Relaxed structures from a DFT study of randomly placed Si atoms on Al sites in Al (Fm-3m); 12.0 per 100 lattice sites

They can include metastable forms, forms that only their symmetry keeps from distorting, and reference structures, such as a clean host or a free molecule. Many lattices were held, and may come from another functional. Learned potentials proposed many of the starting structures, and made any amorphous part.

A periodic cell (183 Al and 25 Si atoms), relaxed in PBEsol with the lattice free:
208
Lattice="3.8891 -9.8959 9.9446 4.0552 -8.0683 -12.1533 13.8982 5.9935 -0.0594" pbc="T T T"
Al 6.041 -8.055 -10.163
Si 8.057 -6.086 -10.154
Al 11.98 -6.059 -10.217
Al 10.094 -4.041 -10.156
Al 13.879 -4.028 -10.209
Al 17.918 -4.037 -10.245
Al 15.93 -2.061 -10.211
Si 6 -10.027 -8.257
Al 9.953 -10.027 -8.207
Al 7.962 -8.05 -8.166
Al 11.948 -8.028 -8.207
Al 6.037 -6.035 -8.175
Al 9.976 -6.034 -8.192
Al 13.938 -6.016 -8.209
Al 17.959 -6.009 -8.213
Al 8.013 -4.072 -8.189
Al 15.927 -4.019 -8.211
Al 13.894 -2.068 -8.179
Al 15.938 -0.067 -8.159
Al 4.059 -8.049 -8.129
Si 11.961 -4.068 -8.143
Al 9.947 -12.002 -6.194
Al 7.878 -10.016 -6.199
Al 11.938 -10.019 -6.187
Al 9.935 -8.025 -6.178
Al 13.935 -8.009 -6.195
Al 17.925 -8.012 -6.217
Al 11.933 -6.009 -6.185
Al 15.938 -6.002 -6.191
Al 13.926 -4.016 -6.171
Al 17.99 -4.019 -6.222
Al 15.932 -2.044 -6.173
Si 5.984 -12.026 -6.132
Si 5.987 -7.985 -6.144
Al 4.021 -6.027 -6.121
Al 7.963 -6.031 -6.137
Si 2.056 -4.051 -6.071
Al 6.013 -4.046 -6.102
Al 9.949 -4.034 -6.138
Al 8.013 -2.044 -6.102
Al 11.927 -2.02 -6.128
Al 13.943 -0.04 -6.136
Al 15.936 -12.012 -4.25
Al 9.956 -13.994 -4.17
Al 7.95 -11.989 -4.163
Al 11.946 -12.011 -4.18
Al 9.92 -10.003 -4.17
Al 13.931 -10.009 -4.194
Al 17.908 -10.012 -4.213
Al 11.921 -7.995 -4.17
Al 15.914 -7.996 -4.185
Al 19.873 -7.997 -4.22
Si 5.975 -6.066 -4.19
Al 13.925 -5.998 -4.165
Al 17.899 -5.99 -4.192
Al 15.916 -4.011 -4.168
Al 15.924 -0.015 -4.156
Al 5.984 -9.991 -4.132
Al 4.017 -8.002 -4.124
Al 7.935 -8.008 -4.147
Al 9.927 -5.993 -4.135
Al 4.037 -4.045 -4.077
Al 7.932 -4.014 -4.063
Al 11.921 -4.001 -4.144
Al 9.915 -2.025 -4.073
Al 13.912 -2.016 -4.129
Al 7.978 -0.014 -4.087
Al 11.912 -0.028 -4.104
Al 13.927 1.978 -4.122
Al 6.008 -2.041 -4.04
Si 15.908 -13.997 -2.296
Al 21.818 -11.96 -2.272
Al 9.952 -15.954 -2.155
Al 7.934 -13.991 -2.167
Al 9.934 -11.989 -2.157
Al 13.96 -12.014 -2.207
Al 17.848 -11.999 -2.236
Al 11.931 -9.993 -2.176
Al 15.897 -9.997 -2.189
Si 19.828 -9.98 -2.239
Al 13.916 -7.975 -2.164
Al 17.877 -7.986 -2.207
Al 7.899 -5.982 -2.152
Si 15.9 -5.996 -2.187
Si 9.946 -4.038 -2.165
Al 17.862 -3.989 -2.16
Al 11.944 -13.993 -2.137
Al 5.972 -11.967 -2.142
Si 7.96 -9.994 -2.135
Al 5.958 -8.001 -2.123
Al 9.904 -7.991 -2.149
Al 4.037 -5.997 -2.108
Al 11.903 -5.981 -2.147
Al 2.006 -4.009 -2.065
Si 5.962 -4.017 -2.102
Al 13.903 -3.992 -2.142
Al 3.993 -2.014 -2.063
Al 11.842 -2.008 -2.091
Al 15.911 -1.994 -2.143
Si 7.981 -1.949 -2.101
Al 5.992 -0.007 -2.075
Si 9.914 -0.014 -2.131
Al 13.892 -0.012 -2.125
Al 11.906 1.999 -2.09
Al 13.89 3.998 -2.088
Al 7.925 -15.963 -0.189
Si 9.91 -13.961 -0.176
Al 7.945 -11.964 -0.152
Al 11.922 -11.974 -0.176
Si 15.856 -11.901 -0.211
Al 13.893 -9.972 -0.164
Al 17.855 -9.969 -0.218
Al 15.88 -7.962 -0.168
Al 19.839 -7.979 -0.211
Al 17.848 -5.971 -0.182
Al 15.883 -3.979 -0.155
Al 7.997 -3.903 -0.203
Al 5.938 -9.954 -0.126
Al 9.929 -9.972 -0.144
Si 3.958 -7.95 -0.078
Al 7.924 -7.977 -0.133
Al 11.901 -7.972 -0.135
Al 5.956 -5.959 -0.116
Al 9.9 -5.966 -0.148
Al 13.896 -5.975 -0.141
Al 3.977 -3.984 -0.077
Al 11.879 -3.972 -0.132
Al 5.978 -2.004 -0.115
Al 13.885 -1.984 -0.122
Al 8.001 -0.023 -0.127
Al 11.873 0.021 -0.12
Al 15.896 0.004 -0.132
Al 9.917 2.022 -0.101
Al 13.878 2.022 -0.104
Si 11.853 4.017 -0.062
Al 1.976 -1.986 -0.043
Si 9.967 -1.968 -0.017
Al 3.977 0 -0.037
Al 5.987 1.99 -0.032
Al 7.922 -13.951 1.841
Al 9.923 -11.963 1.848
Al 13.918 -11.972 1.811
Al 15.85 -9.955 1.816
Al 17.851 -7.958 1.837
Al 17.845 -3.949 1.838
Al 5.923 -11.964 1.881
Al 7.915 -9.961 1.883
Al 11.92 -9.962 1.884
Al 5.923 -7.951 1.891
Al 9.902 -7.961 1.886
Al 13.877 -7.964 1.88
Al 3.949 -5.961 1.93
Al 11.891 -5.96 1.894
Al 15.859 -5.963 1.865
Al 7.921 -5.943 1.881
Al 5.94 -3.97 1.91
Al 9.907 -3.963 1.904
Al 13.881 -3.968 1.89
Al 3.962 -1.98 1.94
Al 7.916 -1.966 1.91
Al 11.899 -1.968 1.924
Al 15.874 -1.958 1.868
Al 5.932 0.027 1.936
Al 9.907 0.027 1.913
Al 13.876 0.042 1.896
Al 11.876 2.054 1.915
Al 1.969 -3.961 1.954
Al 7.897 -11.96 3.888
Al 5.903 -9.944 3.916
Al 9.89 -9.947 3.893
Si 13.877 -9.95 3.868
Al 3.934 -7.951 3.938
Al 7.902 -7.948 3.904
Al 11.872 -7.94 3.924
Al 15.831 -7.95 3.854
Al 9.896 -5.968 3.939
Al 5.912 -5.946 3.927
Al 13.855 -5.937 3.929
Al 17.834 -5.938 3.851
Al 7.901 -3.953 3.928
Al 15.863 -3.946 3.883
Al 9.896 -1.959 3.933
Al 13.885 -1.959 3.918
Al 15.861 0.048 3.912
Al 11.888 0.057 3.925
Al 11.895 -3.965 3.951
Al 3.897 -3.939 3.963
Al 5.896 -11.932 5.892
Al 7.895 -9.921 5.899
Al 5.888 -7.935 5.938
Si 9.864 -7.934 5.911
Al 13.846 -7.941 5.875
Al 7.893 -5.948 5.941
Si 11.867 -5.932 5.946
Al 15.832 -5.902 5.876
Al 9.892 -3.96 5.941
Si 13.887 -3.914 5.905
Si 17.811 -3.933 5.876
Al 15.846 -1.959 5.913
Al 11.89 -1.949 5.946
Al 3.916 -5.93 5.969
Al 5.88 -9.91 7.914
Al 7.882 -7.92 7.938
Al 11.844 -7.9 7.86
Al 9.876 -5.946 7.921
Al 13.832 -5.909 7.861
Al 15.807 -3.921 7.909
Al 3.899 -7.922 7.967

A periodic cell (183 Al and 25 Si atoms), relaxed in PBEsol with the lattice free:
208
Lattice="3.9764 -8.0519 -12.0166 -11.9203 3.926 -7.9417 8.0006 12.0029 -3.9392" pbc="T T T"
Al -1.953 3.899 -21.925
Al 0.033 5.935 -21.923
Al -5.945 -2.155 -19.95
Al -3.954 -0.139 -19.947
Al -1.949 1.887 -19.922
Al -3.952 3.887 -19.91
Al 0.038 3.907 -19.932
Al -1.954 5.91 -19.916
Al 2.048 5.878 -19.875
Al 0.048 7.9 -19.914
Al -5.946 -4.124 -17.981
Al -7.957 -2.166 -17.98
Al -3.939 -2.127 -17.962
Al -5.955 -0.131 -17.954
Al -1.95 -0.11 -17.961
Si -0.003 1.911 -17.972
Al -3.952 1.894 -17.936
Al 3.971 1.876 -17.936
Al 1.941 3.835 -17.853
Al -1.923 3.894 -17.922
Al 6.009 3.921 -17.936
Al -3.945 5.911 -17.915
Al 0.046 5.902 -17.903
Si 4.03 5.92 -17.926
Al -1.936 7.911 -17.91
Al 2.067 7.9 -17.909
Al 0.063 9.908 -17.901
Al 0.135 -0.009 -16.06
Al -3.951 -4.102 -15.977
Al 0.019 -4.089 -15.979
Al -5.943 -2.102 -15.968
Al -1.91 -2.071 -15.959
Al 2.008 -2.088 -15.962
Al -7.945 -0.106 -15.955
Al -3.93 -0.089 -15.952
Al 3.954 -0.075 -15.979
Al -1.907 1.934 -15.963
Al 5.994 1.936 -15.971
Al 4.01 3.941 -15.965
Al -5.946 1.906 -15.942
Si 2.059 1.924 -15.919
Al -3.938 3.913 -15.933
Al 7.991 3.949 -15.919
Si 0.006 3.969 -15.886
Al -1.937 5.918 -15.911
Al 2.039 5.928 -15.93
Al 5.995 5.942 -15.931
Al -3.946 7.93 -15.924
Al 0.067 7.919 -15.896
Al 4.03 7.933 -15.89
Al -1.959 9.933 -15.919
Al 2.057 9.917 -15.88
Al 0.007 -6.076 -13.988
Al -1.98 -4.085 -13.967
Al 1.997 -4.063 -13.975
Al -3.932 -2.08 -13.961
Si 0.045 -2.07 -13.985
Si 3.97 -2.057 -13.99
Al -5.934 -0.09 -13.951
Al -1.868 -0.073 -13.996
Al 2.002 -0.086 -13.971
Al 5.951 -0.058 -13.986
Al -7.939 1.919 -13.951
Al 0.079 1.943 -13.988
Al 3.972 1.948 -13.963
Al 7.98 1.955 -13.967
Al 2.016 3.937 -13.973
Al -3.919 1.909 -13.945
Al -5.947 3.915 -13.939
Al -1.942 3.927 -13.934
Si 9.951 3.948 -13.938
Al 5.971 3.954 -13.935
Al -3.944 5.922 -13.922
Al 0.066 5.933 -13.917
Al 3.987 5.955 -13.914
Al 7.971 5.971 -13.903
Al -5.943 7.923 -13.927
Al -1.94 7.934 -13.908
Si 2.025 7.925 -13.869
Al 6.032 7.939 -13.874
Al 0.06 9.917 -13.898
Al -3.953 9.963 -13.922
Al -1.943 11.925 -13.921
Al 2.003 -6.103 -11.979
Al 0.011 -4.065 -11.989
Al 3.97 -4.057 -12.001
Al -1.94 -2.057 -11.982
Al 5.949 -2.053 -12.007
Al 1.994 -2.046 -12.005
Al -7.941 -0.077 -11.952
Al -3.934 -0.069 -11.963
Al 0.057 -0.009 -11.968
Al 3.971 -0.048 -11.99
Si 2.039 1.963 -12.009
Al 5.972 1.969 -11.97
Al 0.056 3.89 -11.955
Al 3.968 3.958 -11.951
Al 7.978 3.976 -11.974
Si 5.958 5.931 -11.962
Al 9.987 5.971 -11.972
Al -9.94 1.907 -11.947
Al -5.931 1.926 -11.932
Al -1.949 1.928 -11.945
Al -7.959 3.925 -11.934
Al -3.932 3.913 -11.91
Al -5.942 5.917 -11.927
Al -1.934 5.918 -11.921
Al 1.997 5.945 -11.893
Al -3.944 7.941 -11.932
Al 0.073 7.915 -11.873
Al 4.026 7.938 -11.914
Si 8.029 8.031 -11.929
Al -5.943 9.936 -11.922
Al -1.939 9.933 -11.911
Al 2.052 9.931 -11.908
Al -3.943 11.945 -11.904
Al 0.049 11.95 -11.904
Al -1.971 13.944 -11.919
Al 1.98 -4.048 -9.984
Al -3.957 -2.068 -9.969
Al 0.016 -2.027 -9.991
Al 3.964 -2.028 -9.992
Al -5.931 -0.056 -9.957
Al -1.978 -0.041 -9.972
Al 1.989 0.001 -9.983
Al 5.955 -0.029 -9.973
Si -0.013 1.95 -9.981
Al 3.961 1.968 -9.976
Al 1.932 3.921 -9.951
Al 5.972 3.993 -9.969
Si 0.015 5.909 -9.958
Al 7.959 6.001 -10.028
Al 6.028 7.977 -9.952
Al -7.95 1.938 -9.932
Si -3.948 1.948 -9.939
Al -9.967 3.897 -9.933
Al -5.94 3.916 -9.934
Al -1.892 3.934 -9.928
Al -7.954 5.901 -9.931
Al -3.926 5.917 -9.925
Al 3.997 5.982 -9.948
Al -5.933 7.922 -9.917
Al -1.944 7.929 -9.93
Si 2.064 7.993 -9.909
Al -3.936 9.938 -9.912
Al 0.046 9.955 -9.896
Al 4.021 9.958 -9.928
Al -1.952 11.951 -9.896
Al 2.048 11.971 -9.909
Al 0.047 13.952 -9.918
Al -1.972 -2.048 -7.978
Al 1.988 -2.017 -7.991
Al -3.955 -0.026 -7.977
Al 0.006 -0.032 -7.976
Si 3.993 -0.028 -7.979
Al -5.942 1.949 -7.958
Al -1.929 1.973 -7.988
Al 1.971 1.973 -7.987
Al 5.959 1.98 -7.985
Si -11.891 3.912 -7.978
Si -7.943 3.934 -7.954
Al -3.925 3.915 -7.959
Al 3.976 3.981 -7.983
Al -1.92 5.931 -7.96
Al 1.987 5.964 -8.008
Al 6.013 6.028 -7.963
Al 0.065 7.929 -7.992
Si 8.003 7.96 -8.008
Si 5.985 10.003 -8.003
Si 0.052 3.953 -7.9
Al -5.937 5.915 -7.943
Al -3.924 7.936 -7.903
Al 4.044 7.992 -7.931
Al -1.968 9.923 -7.883
Al 2.032 9.969 -7.915
Al 0.018 11.956 -7.864
Al 4.047 11.964 -7.918
Al 2.047 13.954 -7.912
Al 1.975 -4.017 -6.015
Al -0.011 -2.028 -5.978
Al -1.993 -0.019 -5.98
Al 1.995 -0.014 -5.994
Si -3.977 1.932 -5.97
Al 0.021 1.98 -5.965
Al 3.974 1.974 -5.991
Al -5.933 3.934 -5.966
Al -1.969 3.944 -5.963
Al 1.995 3.971 -5.961
Al -3.918 5.946 -5.964
Al 0.013 5.964 -5.969
Al 3.975 5.976 -5.978
Si -1.911 7.89 -6.011
Al 2.006 7.964 -5.962
Al 7.9 9.897 -6.046
Al 4.059 9.987 -5.951
Si 5.955 7.966 -5.92
Al 6.032 11.978 -5.919
Al -0.003 -0.028 -3.991
Al -1.99 1.972 -3.986
Si 1.994 1.966 -3.985
Al 0.009 3.98 -3.957
Al 3.976 3.971 -3.967
Al 1.977 5.983 -3.959
Al 4.013 8.004 -3.971
Al 6.028 10.036 -3.937
Al 0.006 1.98 -1.991
Al 1.983 3.977 -1.991
Al 3.985 6 -1.984

A periodic cell (183 Al and 25 Si atoms), relaxed in PBEsol with the lattice free:
208
Lattice="0.0113 7.9564 11.9043 -0.0309 -11.9328 7.935 16.106 0.0351 -0.0088" pbc="T T T"
Al 8.063 0.011 0.016
Al 12.078 0.028 0.01
Al 0.001 -2.006 1.985
Al 4.003 -1.987 1.99
Si 8.026 -1.948 1.973
Si 12.112 -1.916 1.996
Al 2.008 0 1.985
Al 6.032 0.002 1.982
Al 10.075 0.029 1.983
Al 14.105 0.031 1.981
Al 8.052 -3.943 3.917
Al 12.072 -3.934 3.902
Al 10.073 -2.006 3.869
Al 8.056 0.004 3.949
Al 6.013 -5.956 3.978
Si 0.022 -4.029 3.953
Al 3.998 -3.995 3.972
Al 1.946 -2.021 3.996
Al 6.027 -1.986 3.967
Al 14.153 -1.985 3.982
Al 4.01 0.005 3.986
Al 12.099 0.002 3.954
Al 16.102 0.032 3.979
Al 2.023 1.999 3.981
Al 6.019 2.015 3.967
Al 10.073 2.018 3.962
Al 14.111 2.03 3.965
Al 14.118 -7.891 5.931
Si -0.01 -5.938 5.918
Al 12.087 -5.925 5.923
Al 1.957 -3.997 5.95
Al 14.159 -3.993 5.859
Al 10.074 -3.942 5.915
Al 8.054 -1.98 5.931
Al 12.097 -1.983 5.925
Al 10.089 -0.003 5.93
Al 8.053 2.009 5.933
Al 1.967 -7.929 5.955
Al 5.996 -7.932 5.969
Al 10.043 -7.918 5.97
Al 3.992 -5.963 5.974
Al 8.035 -5.923 5.969
Al 6.031 -3.977 5.972
Al 3.998 -2 5.961
Si 0.006 -1.95 6.019
Al 2 0.001 5.971
Al 6.025 0.017 5.954
Al 14.09 0.028 5.972
Al 0.01 1.995 5.962
Al 3.996 2.021 5.998
Al 12.096 2.004 5.958
Al 2.041 3.991 6.008
Al 1.977 -9.904 7.939
Al 6.003 -9.93 7.94
Al 10.041 -9.906 7.937
Al 14.074 -9.893 7.913
Al 3.996 -7.944 7.947
Al 12.074 -7.889 7.931
Si 16.082 -7.912 7.874
Al 1.952 -6.001 7.932
Al 10.036 -5.9 7.945
Al 14.126 -5.932 7.906
Al -0.012 -3.97 7.925
Al 12.088 -3.974 7.914
Si 8.069 -3.916 7.884
Al 6.026 -1.983 7.94
Al 10.083 -1.98 7.918
Al 14.075 -1.97 7.908
Al 4.007 -0.003 7.944
Al 8.054 0.009 7.923
Si 12.065 0.009 7.917
Si 2.002 1.969 7.902
Al 6.029 2.014 7.931
Al 10.078 1.995 7.933
Al 14.092 2.007 7.949
Si 4.086 4.024 7.924
Al 8.065 4.003 7.938
Al 12.084 4.005 7.937
Al 8.007 -7.899 7.994
Al 6.042 -5.959 8.003
Al 4.005 -3.98 7.959
Al 2.006 -1.991 7.971
Al 0.002 0.033 7.964
Al 0.01 3.924 7.969
Al -0.005 -9.888 9.898
Al 4.001 -9.928 9.926
Al 8.01 -9.921 9.923
Al 12.055 -9.908 9.914
Si 2.021 -7.968 9.918
Si 5.956 -7.978 9.918
Al 10.057 -7.904 9.913
Al 14.084 -7.896 9.901
Al 0.033 -6.008 9.911
Al 3.972 -5.976 9.942
Si 8.076 -5.91 9.927
Si 12.053 -5.935 9.901
Al 1.999 -3.999 9.937
Al 6.066 -3.971 9.897
Al 14.072 -3.965 9.901
Al 10.049 -3.95 9.909
Si 4.01 -1.976 9.918
Al 8.062 -1.992 9.9
Al 12.075 -1.976 9.898
Al 16.072 -1.954 9.918
Al 1.983 0.035 9.895
Al 6.015 -0.001 9.915
Al 10.076 -0.017 9.917
Al 14.071 0.001 9.912
Al 4 2.014 9.861
Al 8.05 1.999 9.923
Al 12.081 1.997 9.918
Al 2.02 3.924 9.855
Al 6.043 4 9.919
Al 10.073 3.999 9.944
Al 14.089 4.004 9.93
Al 0.019 5.965 9.915
Al 4.02 5.974 9.907
Al 8.072 5.986 9.945
Al 12.08 5.997 9.937
Si 16.068 2.009 9.961
Al 8.005 -7.903 11.839
Al 6.024 -5.96 11.847
Al 0.05 -7.927 11.91
Al 3.95 -7.926 11.907
Al 12.074 -7.899 11.884
Al 10.066 -5.923 11.883
Al 14.076 -5.923 11.889
Al 8.065 -3.956 11.884
Al 4.021 -3.942 11.877
Al 12.062 -3.948 11.867
Al 16.071 -3.936 11.894
Al 2.002 -1.969 11.874
Al 6.021 -1.982 11.885
Si 10.066 -1.978 11.903
Si 14.074 -1.982 11.898
Al 3.992 0.003 11.87
Al 8.057 -0.002 11.887
Al 12.071 -0.008 11.892
Al 16.082 0.028 11.893
Al 1.982 1.972 11.895
Al 6.022 1.993 11.892
Al 10.07 1.994 11.895
Al 14.09 2.01 11.893
Al 0.01 3.962 11.891
Al 4.013 3.972 11.888
Al 2.025 5.969 11.865
Al 6.041 5.982 11.911
Al 14.093 5.995 11.912
Si 1.974 -5.912 11.968
Al 8.061 4.012 11.951
Al 12.076 4.019 11.964
Al 10.078 5.95 12.007
Si 1.974 0.011 13.848
Al 6.008 -7.929 13.87
Al 10.037 -7.915 13.866
Al 14.085 -7.915 13.881
Al -0.013 -5.966 13.908
Al 4.003 -5.94 13.873
Al 8.03 -5.937 13.862
Al 12.068 -5.909 13.887
Al 6.009 -3.958 13.866
Al 1.994 -3.95 13.874
Al 10.065 -3.943 13.868
Al 14.076 -3.927 13.881
Al -0.012 -1.971 13.879
Al 8.047 -1.976 13.861
Al 12.066 -1.984 13.867
Al 3.987 -1.924 13.889
Al 6.018 0.013 13.889
Al 10.059 -0.011 13.872
Al 14.076 0.009 13.858
Al 3.995 1.941 13.895
Al 8.06 2.006 13.885
Al 12.066 2.001 13.878
Al 16.075 2.03 13.909
Si 10.075 3.929 13.884
Al 2.011 3.96 13.877
Al 6.027 3.986 13.886
Al 14.104 3.996 13.908
Si 14.016 1.976 15.83
Al 2.002 -5.948 15.882
Al 6.006 -5.944 15.865
Al 10.053 -5.924 15.872
Al 14.077 -5.929 15.871
Al 0.011 -3.957 15.877
Al 8.032 -3.956 15.867
Si 12.074 -3.96 15.875
Al 3.986 -3.943 15.875
Al 6.014 -1.966 15.872
Al 10.071 -1.987 15.874
Al 14.078 -1.958 15.86
Al 2.004 -1.906 15.852
Si 4.039 0.021 15.912
Al 8.047 0.019 15.875
Al 12.071 0.017 15.86
Al 16.073 0.077 15.865
Al 2.015 1.935 15.852
Al 10.064 2.006 15.866
Si 1.988 -3.945 17.838
Al 14.076 -3.942 17.838
Al 0.007 -1.969 17.844
Al 12.081 -1.961 17.846
Al 6.009 -3.961 17.864
Al 10.056 -3.968 17.878
Al 3.976 -1.961 17.853
Al 8.03 -1.961 17.875
Al -0.012 -3.963 19.824
Al 3.986 -3.953 19.825
